Relaxed structures from a DFT study of La on Zr's site next to interstitial H in ZrO2 (P21/c)

They can include metastable forms, forms that only their symmetry keeps from distorting, and reference structures, such as a clean host or a free molecule. Many lattices were held, and may come from another functional. Learned potentials proposed many of the starting structures, and made any amorphous part.

A supercell with the defect (1 H, 1 La, 48 O and 23 Zr atoms), relaxed in r2SCAN:
73
Lattice="-6.0151 5.2249 5.2704 -6.0151 -5.2249 5.2704 3.43 0 10.5114" pbc="T T T"
O -3.509 0.857 3.481
Zr -1.768 -0.212 3.732
Zr -4.814 -2.755 4.223
Zr -4.696 2.374 4.171
O -2.937 -1.801 4.391
O -1.099 1.258 5.158
O -5.782 -1.27 5.382
O -0.649 -1.281 5.378
O -5.746 3.971 5.38
O -3.983 -3.439 6.119
O -3.935 1.756 6.099
Zr -2.21 -2.405 6.374
Zr -2.194 2.815 6.361
Zr -5.106 0.227 6.812
Zr 0.035 0.206 6.786
O -3.358 -0.845 7.043
O -6.693 -3.891 7.818
O -1.549 1.348 7.775
O -6.68 1.353 7.799
O -1.059 -1.338 7.998
O -6.211 3.886 8.017
O -6.027 -1.381 8.062
O -4.368 -4.39 8.714
O 0.757 0.828 8.726
O -4.364 0.865 8.724
O -9.295 1.039 8.843
H -8.711 1.827 8.901
Zr -2.633 -0.22 9
Zr 2.515 -0.219 8.971
Zr -7.598 -0.328 9.053
Zr -5.559 2.402 9.425
Zr -5.488 -2.875 9.45
O -8.959 -1.714 9.698
O -3.792 -1.742 9.724
O -3.892 3.494 9.69
O -7.105 1.233 10.431
O -1.981 1.229 10.408
O -1.473 -1.261 10.638
O -6.592 -1.311 10.659
O -4.781 -3.483 11.377
O -4.816 1.739 11.365
O 0.307 1.812 11.376
Zr -3.039 -2.397 11.637
Zr -3.102 2.792 11.611
Zr -0.826 0.217 12.045
Zr -11.129 0.205 12.075
Zr -5.981 0.204 12.074
O -9.385 -0.867 12.323
O -4.237 -0.872 12.347
O 0.958 -0.785 12.293
O -4.225 4.39 12.291
O -7.551 1.344 13.017
O -2.417 1.304 13.034
O -2.439 -3.804 13.166
O -7.056 -1.354 13.234
O -1.901 -1.313 13.272
O -2.013 3.772 13.307
O -5.264 0.839 14.016
Zr -8.65 -0.236 14.238
Zr -3.515 -0.205 14.254
Zr -6.423 -2.842 14.669
Zr -6.412 2.434 14.68
O -4.635 3.476 14.901
O -4.684 -1.75 14.984
O -8.054 1.327 15.574
O -2.848 -3.981 15.707
O -7.62 -1.41 15.746
O -2.827 1.263 15.674
O -5.639 1.956 16.582
Zr -3.905 -2.456 16.904
Zr -3.901 2.867 16.856
La -6.774 0.12 17.247
O -4.817 -0.887 17.682

A supercell with the defect (1 H, 1 La, 48 O and 23 Zr atoms), relaxed in HSE06:
73
Lattice="-6.0151 5.2249 5.2704 -6.0151 -5.2249 5.2704 3.43 0 10.5114" pbc="T T T"
O -3.486 0.893 3.448
Zr -1.77 -0.215 3.733
Zr -4.81 -2.753 4.228
Zr -4.688 2.375 4.175
O -2.954 -1.77 4.426
O -1.083 1.263 5.148
O -5.796 -1.277 5.393
O -0.66 -1.283 5.386
O -5.759 3.969 5.391
O -3.963 -3.468 6.09
O -3.915 1.726 6.075
Zr -2.212 -2.4 6.375
Zr -2.198 2.82 6.365
Zr -5.099 0.231 6.816
Zr 0.039 0.214 6.783
O -3.374 -0.874 7.075
O -6.68 -3.896 7.805
O -6.672 1.341 7.786
O -1.535 1.346 7.768
O -1.067 -1.331 8.009
O -6.223 3.886 8.025
O -6.046 -1.369 8.069
O -4.349 -4.359 8.685
O -4.344 0.894 8.695
O 0.787 0.88 8.678
O -9.276 1.075 8.814
H -8.689 1.851 8.893
Zr -2.633 -0.223 9.001
Zr 2.512 -0.217 8.968
Zr -7.609 -0.336 9.061
Zr -5.482 -2.873 9.445
Zr -5.552 2.398 9.422
O -3.808 -1.715 9.749
O -3.911 3.522 9.719
O -8.98 -1.686 9.754
O -7.093 1.238 10.42
O -1.965 1.227 10.398
O -6.607 -1.311 10.664
O -1.484 -1.271 10.653
O -4.76 -3.513 11.337
O -4.793 1.705 11.326
O 0.342 1.749 11.325
Zr -3.048 -2.394 11.637
Zr -3.109 2.793 11.611
Zr -0.824 0.217 12.047
Zr -11.125 0.209 12.074
Zr -5.979 0.21 12.073
O 0.927 -0.837 12.337
O -4.247 4.358 12.32
O -9.405 -0.897 12.359
O -4.258 -0.905 12.377
O -7.539 1.343 13.006
O -2.402 1.301 13.022
O -2.422 -3.8 13.16
O -7.068 -1.346 13.244
O -1.919 -1.308 13.287
O -2.026 3.773 13.318
O -5.231 0.888 13.964
Zr -8.657 -0.241 14.239
Zr -3.518 -0.203 14.251
Zr -6.421 -2.844 14.672
Zr -6.407 2.431 14.679
O -4.666 3.535 14.942
O -4.72 -1.692 15.031
O -8.036 1.328 15.562
O -2.837 -3.975 15.698
O -2.809 1.266 15.661
O -7.632 -1.416 15.759
O -5.595 1.897 16.529
Zr -3.912 -2.455 16.902
Zr -3.904 2.873 16.853
La -6.779 0.126 17.247
O -4.893 -0.982 17.76

A supercell with the defect (1 H, 1 La, 48 O and 23 Zr atoms), relaxed in PBEsol:
73
Lattice="-6.0151 5.2249 5.2704 -6.0151 -5.2249 5.2704 3.43 0 10.5114" pbc="T T T"
O -3.499 0.864 3.471
Zr -1.763 -0.221 3.731
Zr -4.822 -2.763 4.225
Zr -4.697 2.368 4.17
O -2.935 -1.807 4.399
O -1.095 1.258 5.155
O -5.784 -1.271 5.384
O -0.651 -1.281 5.378
O -5.751 3.97 5.382
O -3.976 -3.447 6.111
O -3.927 1.748 6.09
Zr -2.207 -2.399 6.376
Zr -2.193 2.823 6.36
Zr -5.104 0.233 6.812
Zr 0.032 0.216 6.784
O -3.364 -0.855 7.053
O -6.689 -3.895 7.815
O -6.676 1.346 7.793
O -1.547 1.348 7.774
O -1.061 -1.336 7.999
O -6.212 3.883 8.018
O -6.037 -1.379 8.058
O -4.359 -4.382 8.706
O 0.768 0.847 8.707
O -4.355 0.873 8.714
O -9.287 1.058 8.831
Zr -2.629 -0.227 9
Zr 2.513 -0.224 8.972
H -8.71 1.87 8.955
Zr -7.605 -0.33 9.054
Zr -5.492 -2.88 9.448
Zr -5.559 2.393 9.423
O -8.967 -1.707 9.718
O -3.8 -1.734 9.73
O -3.897 3.502 9.7
O -7.103 1.235 10.43
O -1.975 1.23 10.405
O -1.475 -1.263 10.641
O -6.594 -1.31 10.659
O -4.805 1.727 11.347
O -4.772 -3.492 11.362
O 0.328 1.784 11.355
Zr -3.039 -2.388 11.635
Zr -3.1 2.8 11.61
Zr -0.826 0.223 12.045
Zr -11.128 0.21 12.076
Zr -5.981 0.211 12.071
O -9.392 -0.876 12.335
O 0.943 -0.81 12.312
O -4.237 4.378 12.301
O -4.244 -0.882 12.354
O -7.547 1.343 13.015
O -2.409 1.306 13.03
O -2.439 -3.802 13.165
O -7.057 -1.352 13.237
O -1.905 -1.313 13.275
O -2.019 3.774 13.308
O -5.246 0.857 13.991
Zr -8.647 -0.244 14.24
Zr -3.512 -0.211 14.251
Zr -6.425 -2.848 14.671
Zr -6.414 2.424 14.677
O -4.652 3.497 14.917
O -4.693 -1.733 14.998
O -8.05 1.327 15.572
O -2.845 -3.983 15.706
O -2.821 1.262 15.669
O -7.618 -1.406 15.755
O -5.622 1.927 16.555
Zr -3.9 -2.448 16.906
Zr -3.9 2.87 16.854
La -6.785 0.135 17.258
O -4.861 -0.925 17.713

A supercell with the defect (1 H, 1 La, 48 O and 23 Zr atoms), relaxed in RPBE:
73
Lattice="-6.0151 5.2249 5.2704 -6.0151 -5.2249 5.2704 3.43 0 10.5114" pbc="T T T"
O -3.53 0.821 3.513
Zr -1.766 -0.213 3.729
Zr -4.7 2.371 4.169
O -2.92 -1.834 4.358
O -1.113 1.253 5.163
O -5.767 -1.261 5.375
O -0.639 -1.277 5.37
O -5.735 3.975 5.372
O -3.954 1.79 6.127
O -4.001 -3.408 6.151
Zr -2.21 -2.404 6.373
Zr -2.19 2.818 6.357
Zr -5.11 0.231 6.812
Zr 0.032 0.205 6.788
O -3.34 -0.813 7.012
O -6.704 -3.884 7.826
O -6.687 1.364 7.807
O -1.561 1.352 7.781
O -1.05 -1.344 7.99
O -6.201 3.884 8.009
O -6.016 -1.392 8.054
O -4.389 -4.428 8.749
O -4.386 0.831 8.758
O 0.73 0.783 8.767
O -9.317 1.001 8.876
H -8.738 1.807 8.925
Zr -7.59 -0.328 9.046
Zr -2.631 -0.222 8.999
Zr 2.516 -0.225 8.972
Zr -5.562 2.403 9.428
Zr -5.489 -2.879 9.452
O -3.772 -1.776 9.694
O -8.938 -1.745 9.652
O -3.866 3.456 9.656
O -7.115 1.226 10.439
O -1.993 1.23 10.415
O -1.463 -1.253 10.629
O -6.577 -1.308 10.653
O -4.804 -3.449 11.414
O -4.84 1.779 11.407
O 0.278 1.865 11.419
Zr -3.036 -2.398 11.638
Zr -3.097 2.795 11.612
Zr -0.826 0.222 12.044
Zr -11.131 0.207 12.075
Zr -5.984 0.205 12.075
O -9.361 -0.831 12.286
O -4.216 -0.835 12.314
O 0.982 -0.741 12.254
O -4.203 4.426 12.259
O -7.563 1.348 13.026
O -2.429 1.309 13.043
O -2.451 -3.807 13.168
O -7.043 -1.362 13.227
O -1.889 -1.318 13.262
O -1.997 3.775 13.298
O -5.294 0.792 14.062
Zr -8.644 -0.237 14.237
Zr -3.515 -0.208 14.255
Zr -6.421 -2.843 14.668
Zr -1.392 -2.756 14.733
Zr -6.415 2.43 14.682
O -4.648 -1.803 14.939
O -4.609 3.423 14.862
O -8.066 1.319 15.587
O -2.857 -3.987 15.713
O -7.604 -1.398 15.742
O -2.84 1.26 15.681
O -5.67 1.997 16.621
Zr -3.905 -2.451 16.907
Zr -3.902 2.865 16.857
La -6.772 0.124 17.25
O -4.77 -0.817 17.619
